Relaxed surfaces of CuGe12Si16P3 (P1)

Miller indices refer to the conventional cell with roughly a = 6.8 Å, b = 10.3 Å, c = 10.4 Å, alpha = 81.7°, beta = 83.8°, gamma = 70.9°. A slab's termination, or an adsorbate's site, needn't be the most stable one. Unless it was free, the lattice is the bulk crystal's, which may come from another functional.

A (001) slab (4 Cu, 48 Ge, 12 P and 64 Si atoms), relaxed in r2SCAN+rVV10 with the first 76 atoms held:
128
Lattice="10.2501 0 0 4.3909 12.665 0 0 0 34.3805" pbc="T T F"
Ge 11.071 3.422 11.432
Ge 13.267 9.755 11.432
Si 2.231 5.351 11.585
Si 4.426 11.683 11.585
Si 4.383 4.523 11.965
Si 6.579 10.855 11.965
Ge 3.656 0.063 12.211
Ge 5.851 6.395 12.211
Si 8.067 5.602 12.709
Si 10.263 11.935 12.709
Ge 7.361 1.119 12.862
Ge 9.557 7.451 12.862
Si 9.564 0.356 13.362
Si 11.76 6.689 13.362
Si 11.006 2.202 13.505
Si 13.201 8.535 13.505
Si 2.929 1.514 13.983
Si 5.124 7.846 13.983
Ge 4.35 3.417 14.065
Ge 6.546 9.749 14.065
Ge 6.568 2.613 14.611
Ge 8.764 8.946 14.611
Si 8.048 4.463 14.782
Si 10.244 10.796 14.782
Ge 10.297 3.705 15.258
Ge 12.493 10.037 15.258
Si 11.821 5.555 15.401
Si 14.016 11.887 15.401
Ge 2.816 0.298 16.043
Ge 5.011 6.631 16.043
Ge 3.647 4.628 16.051
Ge 5.842 10.961 16.051
Ge 7.289 5.88 16.564
Ge 9.485 12.213 16.564
Ge 6.63 1.456 16.752
Ge 8.826 7.788 16.752
Ge 8.869 0.607 17.19
Ge 11.064 6.939 17.19
P 10.368 2.465 17.358
P 12.564 8.798 17.358
P 2.247 1.769 17.838
P 4.443 8.102 17.838
Cu 3.687 3.44 18.049
Cu 5.883 9.772 18.049
P 5.811 2.852 18.441
P 8.006 9.184 18.441
Si 7.334 4.575 18.57
Si 9.529 10.908 18.57
Si 9.58 3.914 19.011
Si 11.776 10.247 19.011
Si 11.076 5.742 19.259
Si 13.271 12.074 19.259
Si 2.982 4.919 19.607
Si 5.177 11.251 19.607
Si 2.147 0.478 19.766
Si 4.342 6.81 19.766
Si 6.599 6.135 20.206
Si 8.794 12.468 20.206
Si 5.886 1.65 20.379
Si 8.082 7.982 20.379
Si 8.029 0.847 20.898
Si 10.225 7.179 20.898
Ge 9.538 2.697 21.075
Ge 11.733 9.029 21.075
Ge 1.567 1.986 21.553
Ge 3.762 8.318 21.553
Si 2.976 3.915 21.706
Si 5.172 10.247 21.706
Si 5.129 3.087 22.085
Si 7.324 9.419 22.085
Ge 6.597 4.959 22.331
Ge 8.793 11.292 22.331
Si 8.813 4.166 22.829
Si 11.008 10.498 22.829
Ge 10.302 6.015 22.982
Ge 12.498 12.347 22.982
Ge 7.634 2.586 7.078
P 9.712 3.985 7.25
P 11.413 9.506 7.642
P 1.484 3.206 7.759
P 3.364 9.508 7.85
P 5.6 4.086 8.234
P 7.251 10.543 8.249
Cu 3.249 4.552 8.26
Cu 5.024 10.919 8.301
Si 9.138 5.607 8.682
Si 6.838 5.832 8.842
Si 10.967 11.504 8.843
Si 8.699 12.085 8.83
Si 7.983 0.85 8.908
Si 10.644 7.529 9.039
Si 10.155 0.097 9.498
Si 2.397 6.353 9.462
Si 1.399 1.946 9.596
Si 3.726 8.265 9.684
Si 3.633 1.286 10.07
Si 5.951 7.595 10.107
Si 7.399 9.454 10.244
Si 5.177 3.089 10.265
Si 7.332 2.253 10.729
Ge 8.781 4.248 10.845
Si 9.556 8.645 10.796
Ge 10.997 10.502 11.01
Si 2.265 5.244 23.464
Si 4.414 11.526 23.549
Si 3.675 7.113 23.626
Si 1.474 0.765 23.669
Si 3.679 0.1 24.097
Si 5.856 6.442 24.123
Ge 5.19 1.957 24.275
Ge 7.21 8.431 24.289
Ge 9.432 7.548 24.731
Si 11.013 9.289 24.809
Ge 7.409 0.995 24.877
Si 8.754 3.05 24.959
Ge 11.098 2.638 25.058
Ge 13.104 8.37 25.488
Si 2.402 4.361 25.649
Si 4.135 10.501 25.678
Ge 6.261 4.86 25.863
Ge 8.175 11.212 25.911
Ge 10.609 11.182 26.24
Ge 4.495 3.212 26.341
Ge 10.09 6.001 26.462
Ge 6.358 9.541 26.503
Ge 12.773 12.198 26.889
Ge 8.346 4.27 27.07
Ge 12.405 6.392 27.152

A (001) slab (2 Cu, 24 Ge, 6 P and 32 Si atoms), relaxed in r2SCAN+rVV10 with the first 36 atoms held:
64
Lattice="6.7023 0 0 -3.3576 9.6846 0 0 0 33.9427" pbc="T T F"
Ge -0.158 9.34 11.432
Si 0.916 0.355 11.585
Si 0.993 2.66 11.965
Ge 5.445 3.434 12.211
Si -1.233 5.787 12.709
Ge 3.234 6.589 12.862
Si 3.233 8.92 13.362
Si 1.016 9.677 13.505
Si 4.313 2.272 13.983
Ge 2.049 2.991 14.065
Ge 2.082 5.35 14.611
Si -0.151 6.142 14.782
Ge -0.171 8.516 15.258
Si -2.418 9.349 15.401
Ge 5.498 2.562 16.043
Ge 1.135 1.929 16.051
Ge -1.241 4.961 16.564
Ge 3.155 5.788 16.752
Ge 3.224 8.181 17.19
P 0.977 8.989 17.358
P 4.295 1.544 17.838
Cu 2.244 2.357 18.049
P 2.104 4.556 18.441
Si -0.023 5.43 18.57
Si -0.134 7.769 19.011
Si -2.351 8.584 19.259
Si 1.078 1.206 19.607
Si 5.548 1.872 19.766
Si -1.256 4.225 20.206
Si 3.215 5.021 20.379
Si 3.272 7.309 20.898
Ge 1.03 8.128 21.075
Ge 4.313 0.83 21.553
Si 2.029 1.53 21.706
Si 2.106 3.835 22.085
Ge -0.144 4.609 22.331
Ge 1.766 6.408 7.095
P -0.284 7.812 7.234
P 3.108 0.265 7.819
P 1.049 3.864 8.235
Cu 1.295 1.519 8.26
Si -1.004 4.425 8.836
Si -1.375 6.702 8.856
Si 3.092 7.393 8.984
Si 6.634 0.041 9.452
Si 4.368 0.722 9.616
Si 4.29 3.048 10.089
Si 2.088 3.904 10.283
Si 2.141 6.204 10.779
Ge -0.131 6.928 10.941
Si -0.096 6.95 22.816
Ge -2.343 7.744 22.951
Si 1.012 0.391 23.478
Si 5.489 1.129 23.633
Si 5.381 3.414 24.082
Ge 3.092 4.151 24.32
Ge 3.348 6.581 24.847
Si 1.044 7.354 24.857
Ge 0.901 9.672 25.309
Si 1.956 0.502 25.628
Ge 0.078 4.072 25.894
Ge -0.683 6.388 26.248
Ge 2.236 2.916 26.48
Ge -2.416 8.093 26.847

A (031) slab (4 Cu, 48 Ge, 12 P and 64 Si atoms), relaxed in r2SCAN+rVV10 with the first 64 atoms held:
128
Lattice="6.7023 0 0 0.0064 30.9793 0 0 0 24.5962" pbc="T T F"
P 0.998 21.363 10.234
Ge 0.975 25.275 10.25
Si 4.343 0.149 10.332
Ge 4.306 3.975 10.317
Si 1.007 5.914 10.337
Si 1.084 9.87 10.346
P 4.301 11.671 10.325
Ge 1.141 13.499 10.348
Si 4.319 15.594 10.272
Si 0.999 17.648 10.251
Si 4.34 19.568 10.26
Ge 4.355 23.283 10.257
Si 4.363 27.225 10.301
Si 1.053 29.187 10.256
Ge 0.998 2.015 10.374
Ge 4.319 7.888 10.364
Si 5.554 9.846 11.03
Ge 5.505 13.632 10.967
Ge 2.056 15.656 10.993
Si 5.493 5.924 11.107
Si 2.035 7.877 11.081
Ge 5.452 17.561 11.059
Si 2.109 19.556 11.075
Si 5.573 21.41 11.116
Ge 2.048 23.263 11.105
Si 5.445 25.265 11.061
Ge 2.128 27.235 11.116
Ge 5.513 29.176 11.095
Si 2.126 0.067 11.18
P 5.454 2.011 11.199
Si 2.058 4.001 11.163
Cu 2.251 11.626 11.164
Si 5.432 5.909 13.436
Si 2.112 7.964 13.415
Si 5.453 9.883 13.424
P 2.111 11.678 13.397
Ge 5.467 13.598 13.421
Ge 2.088 15.59 13.414
Si 2.166 19.502 13.42
Si 2.197 0.185 13.51
P 5.414 1.986 13.489
Ge 2.254 3.814 13.512
Si 5.475 17.541 13.464
Si 5.462 21.444 13.496
Ge 2.118 23.31 13.537
Ge 5.425 25.27 13.481
Si 2.126 27.209 13.5
Ge 5.438 29.183 13.528
Ge 6.617 3.948 14.131
Si 6.667 0.162 14.194
Ge 3.168 5.971 14.157
Ge 6.564 7.876 14.222
Si 3.222 9.871 14.239
Si 6.558 15.58 14.225
Si 3.154 29.172 14.244
Cu 3.363 1.941 14.328
Si 6.686 11.726 14.28
Ge 3.161 13.578 14.269
Ge 3.24 17.55 14.28
Ge 6.626 19.492 14.258
Si 3.245 21.362 14.344
Si 3.178 25.296 14.327
Si 6.612 27.219 14.271
P 6.573 23.306 14.363
Ge 6.569 3.99 6.681
Si 6.596 27.468 6.694
Ge 6.49 11.723 6.816
Ge 3.347 17.556 6.781
Ge 3.232 2.078 6.868
P 3.294 21.285 6.94
Si 3.332 10.083 6.97
P 6.548 0.153 7.092
Ge 3.358 13.581 7.073
Ge 0.087 23.224 7.52
Si 3.215 25.286 7.557
Si 6.684 19.488 7.669
Ge 0.868 25.528 7.725
Si 3.199 29.305 7.687
Si 3.396 5.98 7.756
Si 0.117 8.048 7.766
Ge 4.433 8.109 7.843
Si 6.687 15.5 7.759
Ge 4.331 23.183 7.766
Ge 4.463 27.29 7.841
Ge 0.957 2.085 7.891
Si 4.467 3.916 7.898
Ge 1.027 5.862 7.916
Si 1.177 10.064 7.946
Si 1.079 13.492 7.875
Si 4.368 15.638 7.913
Si 1.169 17.496 7.886
Si 4.331 19.514 7.889
Si 0.876 29.27 7.889
Si 4.448 0.281 7.97
Cu 1.252 21.3 7.99
P 4.439 11.735 8.1
Si 4.036 0.505 16.262
Si 6.402 0.246 16.513
Si 3.011 10.008 16.614
Si 6.62 11.874 16.633
Ge 6.367 15.576 16.645
P 6.557 23.388 16.587
Si 6.54 27.349 16.604
Si 2.864 29.456 16.595
P 3.034 2.429 16.666
Ge 6.284 4.141 16.654
Ge 3.168 5.955 16.665
Si 6.589 8.195 16.673
Si 3.189 17.505 16.733
Si 3.027 21.619 16.71
Ge 3.043 13.883 16.794
Ge 6.504 19.69 16.752
Cu 4.367 23.459 16.83
Ge 2.972 25.345 16.766
Ge 4.16 27.474 16.82
Si 0.836 6.123 16.947
Si 4.298 11.897 16.94
Si 4.128 19.622 16.894
Si 0.863 2.207 17.015
Ge 4.264 8.064 17.022
Si 0.881 17.595 17.021
P 0.829 13.736 17.584
Si 0.877 21.66 17.658
Ge 0.68 25.326 17.736
Ge 0.709 29.342 17.743
Si 4.236 15.698 17.836
Ge 0.935 10.027 17.893
Ge 4.158 4.098 18.005

A (12-2) slab (4 Cu, 48 Ge, 12 P and 64 Si atoms), relaxed in r2SCAN+rVV10 with the first 64 atoms held:
128
Lattice="13.964 0 0 4.3203 14.8846 0 0 0 24.6253" pbc="T T F"
Ge 1.715 1.398 10.23
Ge 11.754 0.403 10.276
P 5.504 2.393 10.327
Cu 9.127 3.412 10.331
Si 2.792 5.188 10.326
Si 3.88 8.76 10.302
Ge 7.581 9.707 10.327
Si 15.102 11.633 10.348
Ge 4.892 12.415 10.31
Si 8.663 13.449 10.29
Si 12.52 14.41 10.338
Si 12.892 4.237 10.385
Si 6.411 6.004 10.391
Si 10.275 6.898 10.384
Ge 14.004 7.901 10.366
Ge 11.362 10.692 10.352
Ge 6.003 0.131 11.094
Ge 9.63 1.264 11.063
Ge 13.444 2.006 11.051
Ge 3.325 2.995 11.114
P 7.086 3.882 11.054
P 10.753 4.77 11.054
Ge 15.713 9.448 11.149
Si 9.196 11.301 11.126
Si 12.98 12.262 11.127
Si 16.726 13.13 11.085
Ge 6.504 14.049 11.081
Si 14.594 5.716 11.155
Si 4.341 6.679 11.234
Si 8.116 7.494 11.173
Si 11.821 8.488 11.151
Si 5.423 10.275 11.19
Ge 6.925 3.812 13.436
Ge 10.85 4.806 13.391
Si 5.953 0.157 13.508
Ge 9.707 0.939 13.47
Si 13.478 1.973 13.451
Si 3.371 2.934 13.498
P 14.639 5.801 13.488
Cu 4.299 6.821 13.491
Si 8.063 7.646 13.545
Si 11.928 8.596 13.487
Si 5.447 10.307 13.545
Ge 9.176 11.31 13.526
Si 13.016 12.169 13.463
Ge 16.716 13.116 13.488
Ge 6.534 14.101 13.513
Si 15.546 9.412 13.552
Si 7.578 1.654 14.246
Ge 11.32 2.573 14.241
Ge 4.801 4.672 14.223
Ge 8.615 5.414 14.211
P 2.257 7.29 14.214
P 5.925 8.178 14.214
Si 3.831 0.786 14.288
Ge 1.174 3.54 14.255
Ge 12.46 6.403 14.275
Si 9.766 9.124 14.315
Si 3.287 10.902 14.334
Si 6.993 11.897 14.312
Ge 10.885 12.857 14.309
Si 4.368 14.71 14.286
Si 13.476 10.088 14.395
Si 14.559 13.684 14.35
Ge 10.973 12.854 6.637
Ge 4.955 4.395 6.821
Ge 2.253 7.215 6.756
Ge 9.9 8.921 6.759
Si 3.942 0.878 7.035
Si 11.528 2.472 6.954
Ge 12.508 6.218 6.989
P 14.756 13.902 7.044
Cu 0.102 0.062 7.633
Ge 7.244 11.872 7.633
Si 6.09 8.205 7.691
Si 13.537 9.996 7.692
Si 3.482 10.934 7.678
Si 7.724 1.716 7.762
Ge 11.294 10.686 7.839
Ge 4.998 12.701 7.768
P 1.853 1.413 7.862
Si 9.479 3.134 7.865
Si 1.284 3.58 7.86
Si 2.923 5.18 7.914
Si 8.83 5.297 7.863
Si 14.161 7.758 7.924
Si 3.818 8.661 7.906
Si 7.887 9.618 7.863
Ge 15.204 11.714 7.921
Ge 8.909 13.597 7.862
Ge 12.567 14.284 7.926
P 11.904 0.435 7.952
Si 5.473 2.371 8.03
Si 12.969 4.05 8.032
Ge 6.533 5.9 7.973
Si 10.456 6.928 8.037
Si 8.758 5.374 16.646
Ge 2.236 7.302 16.613
Ge 5.954 8.418 16.602
P 9.742 9.224 16.581
Si 3.639 0.861 16.66
Ge 7.666 1.764 16.671
Si 1.205 3.621 16.666
Si 12.267 6.46 16.702
Cu 13.342 10.423 16.689
Si 17.092 10.971 16.698
Si 7.023 11.823 16.696
Si 10.719 12.69 16.74
Si 14.585 13.637 16.726
Ge 4.44 14.852 16.73
Ge 11.154 2.721 16.789
Ge 13.927 8.183 16.782
Si 12.954 4.257 16.879
Ge 4.623 4.551 16.853
Ge 6.501 6.05 16.893
Si 4.819 12.527 16.938
Si 8.563 13.526 16.946
Si 5.38 2.341 16.977
Si 11.811 0.467 17.063
Si 12.373 14.3 17.064
P 11.23 10.624 17.462
P 15.082 11.615 17.505
Ge 3.779 8.864 17.75
Si 2.507 5.221 17.799
Ge 10.162 7.111 17.755
Ge 7.715 9.732 17.802
Ge 1.649 1.542 17.89
Si 9.098 3.35 17.863

A (12-2) slab (4 Cu, 48 Ge, 12 P and 64 Si atoms), relaxed in r2SCAN+rVV10 with the first 64 atoms held:
128
Lattice="13.964 0 0 4.3203 14.8846 0 0 0 24.6253" pbc="T T F"
Ge 1.715 1.398 10.23
Ge 11.754 0.403 10.276
P 5.504 2.393 10.327
Cu 9.127 3.412 10.331
Si 2.792 5.188 10.326
Si 3.88 8.76 10.302
Ge 7.581 9.707 10.327
Si 15.102 11.633 10.348
Ge 4.892 12.415 10.31
Si 8.663 13.449 10.29
Si 12.52 14.41 10.338
Si 12.892 4.237 10.385
Si 6.411 6.004 10.391
Si 10.275 6.898 10.384
Ge 14.004 7.901 10.366
Ge 11.362 10.692 10.352
Ge 6.003 0.131 11.094
Ge 9.63 1.264 11.063
Ge 13.444 2.006 11.051
Ge 3.325 2.995 11.114
P 7.086 3.882 11.054
P 10.753 4.77 11.054
Ge 15.713 9.448 11.149
Si 9.196 11.301 11.126
Si 12.98 12.262 11.127
Si 16.726 13.13 11.085
Ge 6.504 14.049 11.081
Si 14.594 5.716 11.155
Si 4.341 6.679 11.234
Si 8.116 7.494 11.173
Si 11.821 8.488 11.151
Si 5.423 10.275 11.19
Ge 6.925 3.812 13.436
Ge 10.85 4.806 13.391
Si 5.953 0.157 13.508
Ge 9.707 0.939 13.47
Si 13.478 1.973 13.451
Si 3.371 2.934 13.498
P 14.639 5.801 13.488
Cu 4.299 6.821 13.491
Si 8.063 7.646 13.545
Si 11.928 8.596 13.487
Si 5.447 10.307 13.545
Ge 9.176 11.31 13.526
Si 13.016 12.169 13.463
Ge 16.716 13.116 13.488
Ge 6.534 14.101 13.513
Si 15.546 9.412 13.552
Si 7.578 1.654 14.246
Ge 11.32 2.573 14.241
Ge 4.801 4.672 14.223
Ge 8.615 5.414 14.211
P 2.257 7.29 14.214
P 5.925 8.178 14.214
Si 3.831 0.786 14.288
Ge 1.174 3.54 14.255
Ge 12.46 6.403 14.275
Si 9.766 9.124 14.315
Si 3.287 10.902 14.334
Si 6.993 11.897 14.312
Ge 10.885 12.857 14.309
Si 4.368 14.71 14.286
Si 13.476 10.088 14.395
Si 14.559 13.684 14.35
Ge 10.954 12.856 6.633
Ge 2.299 7.203 6.702
Ge 9.873 8.953 6.705
Ge 4.951 4.387 6.808
Si 11.488 2.425 6.882
Si 3.935 0.87 7.016
P 14.75 13.896 7.04
Cu 0.1 0.051 7.63
Ge 12.539 6.23 7.642
Si 6.082 8.188 7.641
Si 13.513 10.041 7.625
Si 3.473 10.928 7.643
Ge 7.237 11.866 7.621
Si 7.707 1.703 7.741
Si 1.321 3.56 7.81
Si 8.792 5.242 7.834
Ge 11.268 10.69 7.837
Ge 4.993 12.691 7.77
P 11.904 0.422 7.949
P 1.852 1.396 7.865
Si 9.477 3.101 7.89
Si 2.928 5.185 7.917
Si 14.275 7.846 7.927
Si 3.822 8.662 7.904
Si 7.864 9.61 7.864
Ge 15.204 11.715 7.922
Ge 8.896 13.595 7.867
Ge 12.558 14.276 7.923
Si 5.46 2.364 8.027
Si 12.986 3.915 8.015
Ge 6.514 5.89 7.977
Si 10.323 6.968 8.038
Si 8.761 5.369 16.645
Ge 2.23 7.292 16.61
Ge 5.954 8.412 16.602
P 9.749 9.216 16.582
Si 3.639 0.842 16.659
Ge 7.663 1.755 16.671
Si 1.206 3.608 16.669
Si 12.273 6.45 16.697
Cu 13.349 10.416 16.691
Si 17.088 10.964 16.692
Si 7.026 11.814 16.7
Si 10.719 12.683 16.74
Si 14.588 13.624 16.722
Ge 4.444 14.839 16.726
Ge 11.156 2.713 16.782
Ge 4.627 4.54 16.846
Ge 13.926 8.182 16.814
Si 12.954 4.246 16.868
Ge 6.5 6.042 16.885
Si 4.826 12.513 16.931
Si 11.811 0.456 17.045
Si 5.375 2.325 16.968
Si 8.565 13.512 16.967
Si 12.376 14.29 17.065
P 11.234 10.62 17.458
P 15.087 11.611 17.518
Ge 3.777 8.856 17.738
Si 2.512 5.212 17.787
Ge 10.169 7.102 17.751
Ge 7.72 9.724 17.8
Ge 1.65 1.529 17.888
Si 9.099 3.341 17.854

A (113) slab (4 Cu, 48 Ge, 12 P and 64 Si atoms), relaxed in r2SCAN+rVV10 with the first 64 atoms held:
128
Lattice="10.2501 0 0 -2.9182 20.2686 0 0 0 24.7412" pbc="T T F"
Ge 4.35 11.07 10.232
Si 9.456 2.075 10.315
Si 2.945 3.397 10.261
Ge 6.597 4.651 10.341
Si 0.035 6.022 10.28
Ge 3.656 7.239 10.3
Ge 7.361 8.479 10.337
Si 8.048 12.335 10.33
Si 1.571 13.59 10.322
Ge 5.011 14.843 10.341
Si 5.94 0.896 10.409
Si 0.756 9.738 10.353
Ge -1.424 16.2 10.378
P 2.314 17.377 10.398
Si -0.721 19.81 10.395
Cu 5.883 18.566 10.51
Si 1.462 1.71 11.033
Si 2.188 5.493 11.022
Si 8.096 0.357 11.122
Si 5.088 2.96 11.112
Ge 8.876 4.274 11.11
Si 5.872 6.8 11.128
Si 2.929 9.38 11.111
Ge 6.568 10.646 11.106
Ge 0.047 11.915 11.121
P -2.244 18.253 11.144
Si 1.525 19.457 11.107
Si -0.686 8.067 11.15
Ge 7.289 14.453 11.167
Ge 0.814 15.683 11.181
P 4.443 17.013 11.162
Ge 3.647 13.112 11.348
Si 8.09 0.535 13.441
Ge 2.155 5.584 13.394
Si -2.168 18.179 13.423
Ge 1.461 1.752 13.462
Ge 5.166 2.992 13.499
Si 8.81 4.252 13.515
Si 5.853 6.848 13.492
Si -0.625 8.103 13.484
Ge 2.816 9.356 13.502
Ge 6.63 10.713 13.539
Si 4.342 16.857 13.477
Ge 1.483 19.433 13.503
P 0.118 11.89 13.56
Si 7.334 14.323 13.557
Si 0.826 15.678 13.571
Cu 3.687 13.079 13.672
Si 10.242 0.007 14.183
Si 6.599 16.492 14.195
Si 3.676 1.313 14.29
Si 7.369 2.581 14.312
Si 0.734 3.894 14.272
Ge 4.373 5.16 14.268
Ge 8.102 6.429 14.283
Ge 5.094 8.966 14.329
Ge -1.381 10.196 14.343
P 2.247 11.527 14.323
P 5.811 12.766 14.306
Si -0.67 13.971 14.268
Si 2.982 15.139 14.284
Si -0.025 17.742 14.273
Ge 3.762 19.056 14.272
Ge 1.451 7.625 14.509
Ge 8.692 10.374 6.693
Ge 10.133 0.435 6.76
Ge 3.672 1.682 6.834
Ge -0.72 14.06 6.772
Si 4.385 5.061 6.933
Si 2.835 15.397 6.864
P 7.44 2.739 7.169
Si 5.083 8.978 7.514
Ge 5.938 12.929 7.537
Si 2.153 11.683 7.635
Si 8.001 6.521 7.716
Si 1.456 7.766 7.685
Ge 6.475 16.775 7.655
Si 3.69 19.279 7.667
Cu 0.751 3.887 7.776
Si 4.382 11.159 7.772
Ge 2.092 0.073 7.883
Si 6.535 4.715 7.949
Si -0.015 6.01 7.896
Si 3.697 7.154 7.858
Si 7.343 8.726 7.881
Ge 0.583 9.944 7.91
Si 1.413 13.839 7.928
Si 4.898 15.031 7.929
Ge -1.452 16.159 7.915
Si -0.12 18.121 7.88
Ge 5.821 1.201 7.98
P 2.953 3.623 8.001
Si 8.209 12.404 7.976
Ge 2.209 17.43 8.015
P 9.432 2.34 8.059
Ge 5.948 19.04 8.063
Si 4.58 10.429 16.549
Si 2.257 10.98 16.52
Si 6.008 12.345 16.524
Si 2.444 16.651 16.533
P 8.221 6.061 16.635
Ge 0.181 17.501 16.64
Si 3.796 18.59 16.647
Ge -2.691 20.098 16.585
Si 3.625 0.959 16.656
Si 7.539 2.391 16.656
Ge 0.596 3.631 16.692
Ge 4.691 4.983 16.725
Ge -0.394 13.486 16.691
Si 3.225 14.499 16.729
Ge 6.634 15.965 16.713
Si 0.987 9.018 16.762
Si -1.287 9.555 16.789
Si 8.261 11.729 16.763
Si 6.089 18.249 16.771
Ge 5.976 0.606 16.927
Cu 1.678 6.91 16.926
Si -1.286 15.661 16.887
Ge 3.004 3.247 16.995
Si 5.321 8.311 16.996
P -0.076 5.701 17.594
P 3.782 6.901 17.663
Si 7.534 7.961 17.711
Ge 6.86 4.449 17.847
Si 5.306 14.253 17.784
Ge 9.563 1.806 17.86
Ge 1.729 12.963 17.89
Ge -0.606 19.573 17.894

A (001) slab (6 Cu, 72 Ge, 18 P and 96 Si atoms), relaxed in r2SCAN+rVV10 with the first 76 atoms held:
192
Lattice="10.2501 0 0 4.3909 12.665 0 0 0 44.5007" pbc="T T F"
Ge 7.289 5.88 16.564
Ge 9.485 12.213 16.564
Ge 6.63 1.456 16.752
Ge 8.826 7.788 16.752
Ge 8.869 0.607 17.19
Ge 11.064 6.939 17.19
P 10.368 2.465 17.358
P 12.564 8.798 17.358
P 2.247 1.769 17.838
P 4.443 8.102 17.838
Cu 3.687 3.44 18.049
Cu 5.883 9.772 18.049
P 5.811 2.852 18.441
P 8.006 9.184 18.441
Si 7.334 4.575 18.57
Si 9.529 10.908 18.57
Si 9.58 3.914 19.011
Si 11.776 10.247 19.011
Si 11.076 5.742 19.259
Si 13.271 12.074 19.259
Si 2.982 4.919 19.607
Si 5.177 11.251 19.607
Si 2.147 0.478 19.766
Si 4.342 6.81 19.766
Si 6.599 6.135 20.206
Si 8.794 12.468 20.206
Si 5.886 1.65 20.379
Si 8.082 7.982 20.379
Si 8.029 0.847 20.898
Si 10.225 7.179 20.898
Ge 9.538 2.697 21.075
Ge 11.733 9.029 21.075
Ge 1.567 1.986 21.553
Ge 3.762 8.318 21.553
Si 2.976 3.915 21.706
Si 5.172 10.247 21.706
Si 5.129 3.087 22.085
Si 7.324 9.419 22.085
Ge 6.597 4.959 22.331
Ge 8.793 11.292 22.331
Si 8.813 4.166 22.829
Si 11.008 10.498 22.829
Ge 10.302 6.015 22.982
Ge 12.498 12.347 22.982
Si 2.255 5.253 23.482
Si 4.45 11.585 23.482
Si 1.501 0.766 23.625
Si 3.697 7.098 23.625
Si 3.675 0.078 24.103
Si 5.87 6.41 24.103
Ge 5.096 1.98 24.185
Ge 7.291 8.313 24.185
Ge 7.314 1.177 24.731
Ge 9.509 7.509 24.731
Si 8.794 3.027 24.902
Si 10.99 9.359 24.902
Ge 0.793 2.269 25.378
Ge 2.988 8.601 25.378
Si 2.316 4.119 25.521
Si 4.512 10.451 25.521
Ge 4.392 3.192 26.171
Ge 5.757 5.195 26.163
Ge 6.588 9.525 26.171
Ge 7.952 11.527 26.163
Ge 8.035 4.444 26.685
Ge 10.23 10.776 26.685
Ge 7.376 0.02 26.873
Ge 9.572 6.352 26.873
Ge 11.81 5.503 27.31
Ge 14.005 11.835 27.31
P 0.864 1.029 27.478
P 3.059 7.361 27.478
P 2.993 0.333 27.958
P 5.188 6.665 27.958
Cu 4.433 2.004 28.169
Cu 6.628 8.336 28.169
Ge 7.637 2.576 7.061
P 9.717 3.972 7.252
P 1.489 3.161 7.722
P 11.425 9.502 7.668
P 3.378 9.484 7.885
P 5.608 4.076 8.216
Cu 3.246 4.526 8.232
P 7.269 10.516 8.246
Cu 5.044 10.888 8.294
Si 9.152 5.633 8.64
Si 8.704 12.06 8.848
Si 7.983 0.826 8.889
Si 6.855 5.805 8.871
Si 10.974 11.481 8.892
Si 10.671 7.54 9.045
Si 2.419 6.339 9.423
Si 10.151 0.062 9.471
Si 1.383 1.919 9.568
Si 3.736 8.246 9.727
Si 3.623 1.278 10.056
Si 5.966 7.571 10.144
Si 5.174 3.076 10.238
Si 7.424 9.428 10.242
Si 7.327 2.247 10.688
Ge 8.726 4.265 10.801
Si 9.582 8.65 10.807
Ge 11.014 10.515 11.081
Ge 10.996 3.405 11.377
Si 2.234 5.297 11.52
Ge 13.28 9.713 11.504
Si 4.439 11.639 11.549
Si 4.4 4.505 11.948
Si 6.613 10.836 11.954
Ge 3.668 0.059 12.197
Ge 5.86 6.382 12.258
Si 8.067 5.577 12.714
Ge 7.404 1.166 12.837
Si 10.28 11.998 12.766
Ge 9.557 7.427 12.853
Si 9.579 0.342 13.336
Si 11.763 6.653 13.321
Si 10.975 2.218 13.48
Si 13.191 8.507 13.554
Si 2.912 1.534 13.95
Si 5.123 7.845 14.007
Ge 4.358 3.415 14.06
Ge 6.547 9.752 14.073
Ge 6.581 2.618 14.61
Ge 8.773 8.943 14.601
Si 8.054 4.462 14.79
Si 10.244 10.805 14.797
Ge 10.293 3.694 15.261
Ge 12.485 10.03 15.273
Si 11.819 5.543 15.384
Si 14.019 11.879 15.391
Ge 2.813 0.308 16.026
Ge 3.645 4.624 16.048
Ge 5.012 6.624 16.055
Ge 5.846 10.97 16.054
P 6.559 1.426 28.576
P 8.749 7.749 28.583
Si 8.088 3.143 28.695
Si 10.277 9.472 28.686
Si 10.334 2.476 29.137
Si 12.522 8.804 29.12
Si 1.581 4.294 29.378
Si 3.764 10.634 29.367
Si 3.742 3.469 29.748
Si 5.91 9.803 29.738
Si 5.094 5.376 29.885
Si 7.273 11.692 29.868
Si 7.341 4.705 30.321
Si 9.534 11.056 30.289
Si 6.631 0.232 30.531
Si 8.816 6.553 30.544
Si 10.962 5.728 31.009
Si 13.175 12.094 30.985
Ge 10.285 1.27 31.21
Ge 12.492 7.565 31.161
Ge 2.306 0.508 31.677
Ge 4.526 6.87 31.677
Si 3.739 2.417 31.849
Si 5.906 8.829 31.857
Si 5.906 1.626 32.325
Si 8.049 8.009 32.272
Ge 9.543 9.879 32.39
Ge 7.342 3.555 32.462
Si 11.759 9.09 32.845
Si 9.523 2.702 32.99
Ge 13.269 10.917 33.028
Ge 11.007 4.574 33.102
Si 2.983 3.789 33.564
Si 4.405 5.656 33.741
Si 5.154 10.098 33.689
Si 6.62 11.986 33.803
Si 8.829 11.308 34.204
Si 6.592 5.017 34.262
Ge 5.947 0.488 34.479
Ge 7.945 7.007 34.459
Ge 10.179 6.135 34.844
Si 11.754 7.888 34.848
Ge 12.567 12.174 34.981
Si 9.497 1.58 35.104
Ge 1.601 1.201 35.186
Ge 3.57 6.94 35.576
Si 3.143 2.934 35.766
Si 4.867 9.055 35.802
Ge 7.004 3.422 35.99
Ge 8.925 9.763 36.027
Ge 11.362 9.739 36.338
Ge 5.23 1.796 36.502
Ge 10.837 4.579 36.567
Ge 7.09 8.12 36.659
Ge 13.523 10.736 37.017
Ge 9.094 2.846 37.189
Ge 2.896 4.978 37.255
